Relaxed structures from a DFT study of interstitial W in Al5W (P6322)

They can include metastable forms and reference structures, such as a clean host or a free molecule. Learned potentials proposed many of the starting structures, and made any amorphous part.

A periodic cell (Al180W37), relaxed in r2SCAN:
217
Lattice="7.3038 -12.6506 0 -7.3038 -12.6506 0 0 0 -17.6674" pbc="T T T"
Al 0.811 -23.855 -17.663
Al -1.62 -22.485 -17.659
Al 0.782 -21.062 -17.659
Al -1.619 -19.64 -17.655
Al -4.055 -18.268 -17.661
Al 0.806 -18.269 -17.658
Al -1.656 -16.847 -17.657
Al -4.055 -15.424 -17.652
Al 0.813 -15.419 -17.658
Al 5.683 -15.42 -17.663
Al -1.621 -14.056 -17.651
Al -4.092 -12.631 -17.659
Al 0.779 -12.626 -17.651
Al 5.65 -12.63 -17.663
Al -1.622 -11.201 -17.658
Al 3.251 -11.202 -17.661
Al 0.816 -9.839 -17.657
Al -1.655 -8.415 -17.665
Al 3.219 -8.411 -17.66
Al 0.818 -6.986 -17.662
Al -1.619 -5.621 -17.662
Al 0.784 -4.193 -17.656
Al 0.811 -1.405 -17.657
Al -0.004 -25.284 -15.46
W -0.004 -22.469 -15.455
Al -2.43 -21.06 -15.455
Al 2.432 -21.068 -15.467
W 2.433 -18.251 -15.473
Al -0.017 -16.846 -15.459
Al 4.869 -16.848 -15.47
Al 2.439 -15.429 -15.483
W 4.867 -14.031 -15.461
Al -2.434 -12.635 -15.458
Al 2.433 -12.62 -15.456
Al -4.878 -11.23 -15.462
Al 4.868 -11.227 -15.46
W -2.442 -9.822 -15.458
W 2.438 -9.817 -15.456
Al 0.004 -8.413 -15.47
Al -2.44 -7.016 -15.467
Al 2.447 -6.996 -15.461
W 0.007 -5.609 -15.458
Al -0.002 -2.795 -15.458
Al -0.002 -19.654 -15.446
W -2.434 -18.251 -15.449
Al -4.865 -16.847 -15.45
Al -2.434 -15.445 -15.442
W -4.869 -14.038 -15.45
W -0.004 -14.034 -15.444
Al -0.005 -11.227 -15.448
Al -0.82 -23.871 -13.259
Al 1.605 -22.514 -13.265
Al 1.622 -19.648 -13.259
Al 1.63 -16.801 -13.321
Al 4.071 -15.434 -13.279
Al 6.479 -14.063 -13.258
Al 1.612 -14.03 -13.265
Al -5.671 -12.655 -13.256
Al 4.074 -12.643 -13.251
Al -3.275 -11.229 -13.27
Al -0.839 -9.845 -13.257
Al 4.074 -9.846 -13.261
Al -3.217 -8.414 -13.257
Al 1.714 -8.398 -13.297
Al -0.841 -6.981 -13.273
Al -3.228 -5.627 -13.286
Al -0.789 -4.202 -13.255
Al 1.604 -2.788 -13.251
Al -0.77 -21.057 -13.236
Al -3.224 -19.62 -13.239
Al -0.795 -18.266 -13.224
Al -3.216 -16.85 -13.23
Al -0.806 -15.414 -13.231
Al -3.258 -14.069 -13.241
Al -0.785 -12.625 -13.227
Al 1.604 -11.188 -13.24
Al 1.616 -5.621 -13.243
Al 2.46 -18.114 -11.235
W 2.487 -15.421 -11.161
Al 0.137 -8.369 -11.226
Al -0.02 -22.52 -11.053
Al -2.407 -21.067 -11.051
Al -2.447 -12.658 -11.056
Al 7.278 -12.673 -11.059
Al 2.445 -12.618 -11.056
W -4.89 -11.276 -11.051
W 4.879 -11.236 -11.053
Al -2.499 -9.877 -11.073
Al -4.859 -8.509 -11.078
W 0.068 -19.665 -10.965
Al -2.389 -18.229 -11.013
Al -4.874 -16.856 -11.036
Al 0.063 -16.812 -11.02
W -2.419 -15.434 -11.012
Al -4.893 -14.066 -11.04
Al 4.841 -14.052 -11.048
Al 0.048 -14.027 -10.988
W -0.031 -11.167 -10.986
Al 2.495 -9.819 -11.049
W -2.423 -7.065 -10.999
W 2.48 -6.996 -11.042
Al -0.012 -5.604 -11.035
Al -2.43 -4.218 -11.034
W -0.015 -2.804 -11.04
Al 2.315 -19.381 -9.178
Al -1.106 -8.89 -9.123
Al 3.045 -16.83 -8.913
Al 0.821 -6.997 -8.856
Al 0.733 -23.947 -8.834
Al 0.611 -21.222 -8.829
Al -1.702 -19.668 -8.83
Al -1.792 -16.751 -8.754
Al 5.603 -15.452 -8.846
Al -4.12 -15.442 -8.817
Al -1.692 -14.052 -8.789
Al 3.103 -14.119 -8.847
Al -4.145 -12.726 -8.825
Al 0.779 -12.689 -8.829
Al 5.628 -12.687 -8.84
Al -1.643 -11.375 -8.784
Al 3.309 -11.309 -8.812
Al -4.177 -10.109 -8.819
Al 1.069 -9.969 -8.815
Al 5.624 -9.893 -8.817
Al 3.24 -8.416 -8.819
Al -1.662 -5.669 -8.803
Al 3.212 -5.623 -8.811
Al 0.738 -4.211 -8.826
Al 0.768 -1.442 -8.823
Al 0.396 -18.055 -8.704
W 0.587 -15.401 -8.702
Al -3.124 -7.886 -8.512
W 2.362 -18.235 -6.669
Al 4.788 -16.818 -6.658
W -2.46 -9.775 -6.704
Al -0.002 -8.407 -6.666
W -0.024 -22.489 -6.609
Al 2.369 -21.052 -6.638
Al -0.04 -19.668 -6.608
W -2.467 -18.264 -6.608
Al -2.524 -15.426 -6.559
Al 2.381 -15.431 -6.637
W -4.912 -14.046 -6.599
W 4.82 -14.042 -6.629
Al 7.26 -12.66 -6.6
Al -2.488 -12.62 -6.562
Al 2.413 -12.619 -6.579
Al -4.922 -11.265 -6.593
Al -0.013 -11.208 -6.618
Al 4.862 -11.242 -6.601
W 2.454 -9.826 -6.587
Al 4.857 -8.434 -6.595
Al 2.416 -7.019 -6.612
W -0.004 -5.593 -6.61
Al 2.391 -4.207 -6.601
Al -0.052 -2.809 -6.619
Al -0.106 -16.796 -6.491
W -0.048 -14.006 -6.548
Al -2.365 -6.883 -6.448
Al 1.591 -22.485 -4.408
Al -0.807 -21.071 -4.396
Al 1.587 -19.629 -4.418
Al -0.861 -18.29 -4.385
Al 3.991 -18.237 -4.379
Al -3.263 -16.858 -4.386
Al 1.615 -16.839 -4.408
Al -0.868 -15.387 -4.355
Al 4.021 -15.419 -4.409
Al 1.596 -14.052 -4.387
Al 6.451 -14.063 -4.405
Al -3.3 -14.04 -4.375
Al -5.691 -12.637 -4.393
Al -0.815 -12.595 -4.383
Al 4.059 -12.632 -4.394
Al -3.28 -11.17 -4.41
Al 1.584 -11.203 -4.399
Al 6.47 -11.212 -4.394
Al -0.847 -9.807 -4.426
Al 4.038 -9.844 -4.391
Al -3.246 -8.399 -4.415
Al 1.623 -8.416 -4.41
Al -0.799 -6.985 -4.367
Al 4.022 -7.004 -4.404
Al 1.599 -5.622 -4.404
Al -0.83 -4.204 -4.412
Al 1.573 -2.781 -4.403
Al -0.011 -22.468 -2.197
Al 2.418 -21.058 -2.202
W -0.016 -19.658 -2.196
Al -2.453 -18.258 -2.189
Al 2.406 -18.251 -2.2
Al -0.018 -16.842 -2.186
Al 4.855 -16.842 -2.191
W -2.454 -15.439 -2.19
W 2.41 -15.439 -2.204
Al -4.893 -14.04 -2.189
Al -0.015 -14.022 -2.179
Al 4.851 -14.037 -2.199
Al -2.456 -12.618 -2.183
Al 2.417 -12.622 -2.193
Al 7.285 -12.633 -2.192
W -4.887 -11.223 -2.202
W -0.017 -11.215 -2.195
W 4.857 -11.224 -2.196
Al -2.449 -9.809 -2.21
Al 2.42 -9.815 -2.195
Al -0.01 -8.416 -2.189
Al 4.856 -8.412 -2.192
W -2.45 -7 -2.193
W 2.42 -7.008 -2.2
Al -0.013 -5.591 -2.194
Al 2.413 -4.193 -2.193
W -0.019 -2.791 -2.2
Al 3.244 -19.637 0
Al 3.212 -16.846 -0.002
Al 3.248 -14.048 -0.002
Al -4.058 -9.837 0

A periodic cell (Al180W37), relaxed in r2SCAN:
217
Lattice="7.3038 -12.6506 0 -7.3038 -12.6506 0 0 0 -17.6674" pbc="T T T"
Al 3.238 -16.863 -17.659
Al 0.837 -15.441 -17.662
Al -1.6 -14.078 -17.665
Al 3.273 -14.078 -17.66
W 0.014 -22.488 -15.469
Al -2.419 -21.084 -15.47
Al 0.014 -19.676 -15.465
W -2.422 -18.27 -15.465
W 2.441 -18.271 -15.46
Al -4.857 -16.869 -15.473
Al 0.011 -16.86 -15.461
Al -2.42 -15.456 -15.463
Al 2.442 -15.456 -15.452
W -4.86 -14.055 -15.466
W 0.011 -14.052 -15.46
W 4.887 -14.057 -15.463
Al -7.285 -12.653 -15.468
Al 2.452 -12.653 -15.453
Al -2.424 -12.644 -15.464
Al 0.018 -11.251 -15.485
Al -4.858 -11.237 -15.457
Al 4.887 -11.249 -15.469
W -2.427 -9.834 -15.486
W 2.451 -9.84 -15.471
Al -4.87 -8.434 -15.472
Al 0.017 -8.42 -15.485
Al -2.421 -7.021 -15.476
Al 2.449 -7.028 -15.471
W 0.012 -5.616 -15.475
Al -2.426 -4.214 -15.463
Al 0.01 -2.813 -15.469
Al -0.801 -23.873 -13.265
Al -0.777 -21.083 -13.265
Al -3.245 -19.657 -13.267
Al -0.819 -18.279 -13.271
Al -3.221 -16.855 -13.268
Al -3.252 -14.069 -13.259
Al 4.093 -12.654 -13.252
Al -5.636 -12.637 -13.255
Al -0.782 -12.644 -13.264
Al -3.241 -11.215 -13.257
Al 1.642 -11.228 -13.272
Al 4.074 -9.857 -13.275
Al -0.781 -9.844 -13.332
Al -3.243 -8.397 -13.299
Al 1.657 -8.438 -13.269
Al -0.814 -7.014 -13.272
Al -3.255 -5.636 -13.261
Al 1.62 -5.65 -13.27
Al -0.788 -4.227 -13.263
Al 1.611 -2.804 -13.276
Al -0.815 -1.437 -13.269
Al 1.622 -19.658 -13.25
Al 1.652 -16.851 -13.245
Al -0.812 -15.418 -13.247
Al 4.046 -15.443 -13.25
Al 1.615 -14.05 -13.238
Al -5.674 -9.849 -13.237
W 0.019 -11.183 -11.154
Al -2.354 -9.714 -11.224
Al -2.425 -21.084 -11.075
W -0.027 -19.637 -11.08
Al -2.446 -18.253 -11.069
Al -0.014 -16.853 -11.077
Al -4.895 -14.11 -11.079
Al 4.884 -14.056 -11.051
W 4.913 -11.24 -11.066
Al 2.471 -9.839 -11.076
Al 0.048 -8.435 -11.067
W -2.438 -7.01 -11.06
W 2.448 -7.027 -11.054
Al -0.003 -5.639 -11.057
Al -2.432 -4.224 -11.06
Al 2.426 -4.242 -11.071
W -0.005 -2.836 -11.056
Al 0.005 -0.038 -11.094
Al 0.013 -22.478 -11.05
Al 2.432 -18.27 -11.046
W -2.442 -15.458 -11.046
W 2.434 -15.433 -11.006
Al 0.01 -14.002 -10.986
Al -2.414 -12.654 -11.045
Al 2.456 -12.604 -11.024
W -4.852 -11.238 -10.973
Al -4.865 -8.428 -10.983
Al -2.991 -10.832 -9.133
Al 0.672 -24.014 -8.887
Al 0.497 -20.921 -8.873
Al -1.725 -19.616 -8.866
Al -4.22 -12.94 -8.861
Al 3.267 -11.288 -8.856
Al 0.915 -9.965 -8.884
Al -1.641 -8.516 -8.892
Al 3.217 -8.471 -8.852
Al 0.816 -7.051 -8.852
Al 0.819 -18.294 -8.842
Al -1.651 -16.92 -8.839
Al 3.273 -16.914 -8.844
Al -4.067 -15.556 -8.831
Al 0.846 -15.612 -8.817
Al -1.574 -14.251 -8.833
Al 3.399 -14.159 -8.795
Al 5.66 -12.699 -8.839
Al -0.937 -11.762 -8.753
Al 5.637 -9.887 -8.843
Al -4.049 -7.022 -8.803
Al -1.604 -5.686 -8.839
Al 3.215 -5.664 -8.831
Al 0.789 -4.271 -8.843
Al -1.589 -2.863 -8.828
Al 0.759 -1.514 -8.83
W 1.123 -13.06 -8.733
Al -4.838 -9.603 -8.491
W 0.087 -22.498 -6.7
W -2.441 -9.876 -6.688
Al 0.01 -8.489 -6.679
Al -2.412 -21.087 -6.636
Al -0.021 -19.635 -6.617
W -2.446 -18.288 -6.621
W 2.43 -18.225 -6.616
Al -0.026 -16.875 -6.575
Al -2.451 -15.501 -6.616
Al 2.47 -15.451 -6.612
W -4.878 -14.111 -6.61
W -0.017 -14.071 -6.593
W 4.944 -14.102 -6.59
Al -2.46 -12.681 -6.646
Al 2.574 -12.677 -6.571
Al -4.852 -11.357 -6.605
Al 0.155 -11.264 -6.563
Al 4.92 -11.261 -6.626
W 2.489 -9.838 -6.614
Al -2.398 -7.059 -6.64
Al 2.441 -7.064 -6.633
W 0.013 -5.661 -6.629
Al 2.425 -4.261 -6.605
Al -2.412 -4.248 -6.617
Al 0.021 -2.867 -6.614
Al 0.021 -0.048 -6.605
Al 2.432 -20.927 -6.405
Al -0.783 -23.884 -4.427
Al -0.755 -21.099 -4.435
Al 1.602 -19.591 -4.356
Al -0.843 -18.294 -4.394
Al -3.235 -16.889 -4.402
Al 1.654 -16.846 -4.401
Al 4.074 -15.471 -4.404
Al -0.83 -15.449 -4.394
Al -3.237 -14.092 -4.415
Al 1.62 -14.079 -4.393
Al -5.639 -12.685 -4.392
Al 4.14 -12.673 -4.394
Al -0.781 -12.641 -4.411
Al -3.236 -11.236 -4.424
Al 1.67 -11.239 -4.389
Al -5.67 -9.889 -4.415
Al -0.801 -9.874 -4.428
Al 4.086 -9.866 -4.417
Al -3.171 -8.464 -4.394
Al 1.652 -8.454 -4.427
Al -0.798 -7.033 -4.426
Al 4.057 -7.033 -4.42
Al -3.236 -5.661 -4.42
Al 1.623 -5.671 -4.416
Al -0.778 -4.243 -4.412
Al 1.629 -2.825 -4.402
Al -0.783 -1.451 -4.402
Al 0.018 -22.496 -2.219
Al -2.411 -21.091 -2.212
W 0.013 -19.683 -2.209
Al -2.428 -18.285 -2.202
Al 2.459 -18.262 -2.194
Al 0.011 -16.869 -2.192
W -2.423 -15.47 -2.207
W 2.452 -15.46 -2.207
Al -4.85 -14.069 -2.202
Al 0.012 -14.056 -2.199
Al 4.891 -14.067 -2.195
Al -7.288 -12.655 -2.199
Al -2.423 -12.661 -2.203
Al 2.459 -12.661 -2.187
W -4.85 -11.25 -2.21
W 0.025 -11.254 -2.214
W 4.891 -11.255 -2.215
Al -2.411 -9.856 -2.213
Al 2.46 -9.843 -2.205
Al -4.851 -8.436 -2.194
Al 0.018 -8.447 -2.213
W -2.422 -7.037 -2.214
W 2.451 -7.043 -2.217
Al 0.012 -5.636 -2.215
Al -2.418 -4.228 -2.206
Al 2.443 -4.231 -2.201
W 0.015 -2.822 -2.208
Al -1.597 -22.512 -0.006
Al 0.8 -21.086 -0.006
Al -1.597 -19.663 -0.002
Al -4.034 -18.299 -0.004
Al 0.836 -18.293 0.002
Al -1.633 -16.869 0
Al -4.031 -15.448 0
Al -6.466 -14.079 -0.003
Al -4.065 -12.651 0.001
Al 0.808 -12.655 -0.002
Al 5.677 -12.653 0
Al -6.466 -11.228 -0.003
Al -1.594 -11.231 -0.008
Al 3.276 -11.232 0
Al -4.032 -9.861 -0.007
Al 0.84 -9.862 -0.009
Al -1.63 -8.435 -0.014
Al 3.244 -8.437 -0.006
Al -4.033 -7.011 -0.001
Al 0.838 -7.013 -0.013
Al -1.6 -5.641 -0.009
Al 0.802 -4.22 -0.007
Al -1.597 -2.799 0

A periodic cell (Al180W37), relaxed in r2SCAN:
217
Lattice="7.3038 -12.6506 0 -7.3038 -12.6506 0 0 0 -17.6674" pbc="T T T"
Al 0.813 -23.874 -17.666
Al -1.546 -22.45 -17.655
Al 0.813 -21.055 -17.655
Al -1.611 -19.641 -17.655
Al -4.054 -18.257 -17.664
Al 0.815 -18.278 -17.653
Al -1.67 -16.868 -17.664
Al -4.074 -15.434 -17.651
Al -4.055 -9.855 -17.654
Al 3.22 -8.347 -17.658
Al 0.817 -7.002 -17.654
Al 0.817 -1.416 -17.65
Al -1.621 -14.035 -17.64
Al 5.639 -12.66 -17.645
Al -4.084 -12.645 -17.648
Al -1.615 -11.207 -17.637
Al -4.044 -7.035 -17.649
Al -1.613 -5.655 -17.645
Al 0.793 -4.226 -17.648
Al -1.56 -2.853 -17.614
Al 3.32 -10.979 -17.537
Al 3.277 -14.378 -17.401
W 0.015 -22.477 -15.451
W -2.439 -18.261 -15.453
Al -0.016 -16.861 -15.463
Al -2.43 -15.447 -15.459
W 0.025 -14.038 -15.452
Al 2.441 -12.636 -15.469
Al 0.028 -11.254 -15.483
W -2.432 -9.831 -15.453
Al -0.002 -8.425 -15.458
Al -2.43 -7.03 -15.452
Al -2.435 -21.071 -15.446
Al -0.001 -19.67 -15.448
W 2.433 -18.29 -15.438
Al -4.867 -16.858 -15.44
Al 4.856 -16.874 -15.433
Al 2.375 -15.546 -15.376
W -4.866 -14.055 -15.444
W 4.902 -14.062 -15.41
Al -7.288 -12.647 -15.446
Al -2.423 -12.639 -15.447
Al -4.862 -11.243 -15.449
Al 4.906 -11.238 -15.428
W 2.426 -9.801 -15.42
Al -4.865 -8.436 -15.438
Al 2.422 -7.006 -15.447
W 0 -5.613 -15.442
Al 0.017 -2.806 -15.436
Al -0.817 -15.437 -13.251
Al -0.787 -12.643 -13.256
Al -0.811 -9.856 -13.26
Al -0.815 -23.875 -13.236
Al 1.612 -22.506 -13.241
Al -0.795 -21.082 -13.244
Al 1.608 -19.669 -13.244
Al -0.83 -18.287 -13.247
Al -3.226 -16.86 -13.248
Al 1.626 -16.896 -13.215
Al -5.685 -15.441 -13.239
Al 4.044 -15.441 -13.23
Al -3.254 -14.068 -13.249
Al 1.618 -14.068 -13.245
Al -5.657 -12.646 -13.242
Al 4.078 -12.641 -13.239
Al -3.253 -11.222 -13.248
Al 1.615 -11.224 -13.246
Al 4.046 -9.851 -13.236
Al -3.223 -8.431 -13.245
Al 1.634 -8.418 -13.239
Al -0.824 -7.009 -13.247
Al 4.041 -7.008 -13.247
Al -3.257 -5.643 -13.241
Al 1.607 -5.63 -13.242
Al -0.795 -4.208 -13.247
Al -0.814 -1.417 -13.231
Al -0.007 -14.051 -11.057
Al -2.442 -12.645 -11.051
W -0.006 -11.238 -11.05
Al -0.009 -22.485 -11.036
Al 2.431 -21.086 -11.043
W -0.004 -19.678 -11.046
Al -2.442 -18.271 -11.044
Al 2.432 -18.281 -11.041
Al -0.014 -16.869 -11.04
W -2.445 -15.462 -11.049
W 2.432 -15.464 -11.042
Al 4.865 -14.051 -11.033
Al -4.875 -14.05 -11.043
Al 2.432 -12.646 -11.041
Al 7.298 -12.646 -11.035
W -4.875 -11.24 -11.043
W 4.866 -11.24 -11.034
Al -2.434 -9.835 -11.049
Al 2.429 -9.836 -11.038
Al -0.005 -8.432 -11.046
Al 4.867 -8.431 -11.038
W -2.438 -7.026 -11.042
W 2.429 -7.022 -11.041
Al -0.006 -5.622 -11.042
Al -2.433 -4.213 -11.047
Al 2.43 -4.216 -11.045
W -0.005 -2.808 -11.039
Al 3.228 -16.887 -8.865
Al -4.071 -15.443 -8.851
Al 0.81 -15.447 -8.867
Al -1.64 -14.068 -8.864
Al 0.786 -12.645 -8.852
Al 0.814 -23.873 -8.835
Al 0.781 -21.085 -8.84
Al -1.621 -19.658 -8.84
Al 0.816 -18.298 -8.847
Al -1.651 -16.858 -8.838
Al 5.677 -15.437 -8.834
Al 3.241 -14.069 -8.835
Al -4.088 -12.648 -8.841
Al 5.642 -12.646 -8.826
Al -1.627 -11.235 -8.847
Al 3.244 -11.235 -8.827
Al -4.05 -9.859 -8.847
Al 0.808 -9.856 -8.842
Al 5.675 -9.861 -8.82
Al -1.644 -8.435 -8.844
Al 3.223 -8.428 -8.842
Al -4.048 -7.022 -8.842
Al 0.816 -7.013 -8.838
Al -1.616 -5.641 -8.842
Al 3.249 -5.634 -8.843
Al 0.78 -4.216 -8.842
Al 0.81 -1.42 -8.838
Al 0.005 -16.877 -6.656
Al -2.474 -15.459 -6.653
Al 2.454 -15.518 -6.696
W -0.048 -14.074 -6.718
W 2.43 -9.813 -6.657
Al -4.873 -8.444 -6.65
W -0.002 -22.486 -6.621
Al -0.011 -19.685 -6.638
W -2.452 -18.272 -6.641
W 2.439 -18.291 -6.647
W -4.89 -14.059 -6.636
W 4.843 -14.045 -6.614
Al -2.446 -12.658 -6.622
Al 2.39 -12.672 -6.588
Al 7.293 -12.639 -6.646
Al -0.05 -11.255 -6.646
Al 4.833 -11.259 -6.601
Al -4.869 -11.246 -6.636
W -2.448 -9.828 -6.646
Al -0.01 -8.431 -6.638
Al 4.863 -8.431 -6.626
Al -2.436 -7.031 -6.638
Al 2.429 -7.016 -6.639
W -0.01 -5.616 -6.639
Al -2.43 -4.221 -6.648
Al 2.414 -4.215 -6.646
Al -0.01 -2.811 -6.635
Al 1.409 -14.449 -4.609
Al -0.935 -15.546 -4.484
Al 1.542 -10.996 -4.531
Al -0.793 -1.414 -4.462
Al -0.806 -21.109 -4.405
Al 1.605 -19.714 -4.438
Al -0.847 -18.325 -4.444
Al 1.666 -17.01 -4.427
Al -3.279 -16.906 -4.434
Al 4.013 -15.451 -4.449
Al -5.688 -15.447 -4.424
Al -3.284 -14.077 -4.426
Al -0.773 -12.728 -4.402
Al -5.663 -12.646 -4.433
Al -3.236 -11.237 -4.43
Al 6.481 -11.237 -4.433
Al -5.681 -9.874 -4.427
Al -0.889 -9.827 -4.432
Al 4.038 -9.849 -4.407
Al -3.247 -8.422 -4.434
Al 1.629 -8.363 -4.423
Al -0.834 -7.001 -4.432
Al 4.032 -7.019 -4.433
Al -3.244 -5.655 -4.439
Al 1.589 -5.629 -4.432
Al -0.796 -4.206 -4.429
Al 3.998 -12.678 -4.297
Al 1.56 -12.821 -2.924
W -0.326 -14.274 -2.258
Al 5.084 -14.237 -2.256
Al 0.045 -22.462 -2.208
Al -2.441 -21.052 -2.197
W 0 -19.663 -2.211
Al -2.458 -18.293 -2.217
Al 2.436 -18.297 -2.21
Al 0.008 -16.935 -2.236
W -2.529 -15.52 -2.212
W 2.456 -15.365 -2.199
Al -4.894 -14.054 -2.204
Al -7.271 -12.627 -2.215
Al -2.472 -12.599 -2.186
W -4.864 -11.243 -2.209
W -0.103 -11.125 -2.212
W 5 -11.137 -2.192
Al 2.435 -9.866 -2.205
Al -2.471 -9.806 -2.205
Al -4.869 -8.432 -2.207
Al -0.004 -8.397 -2.214
W -2.449 -7.015 -2.208
W 2.427 -7.008 -2.211
Al -0.009 -5.622 -2.205
Al -2.44 -4.261 -2.209
Al 2.391 -4.243 -2.208
W 0.024 -2.828 -2.204
Al 3.313 -12.784 -1.486
Al 0.811 -12.72 -0.172
Al 3.194 -16.953 -0.007
Al 0.748 -15.433 -0.048
Al 0.824 -9.848 -0.005
Al -1.633 -8.435 0
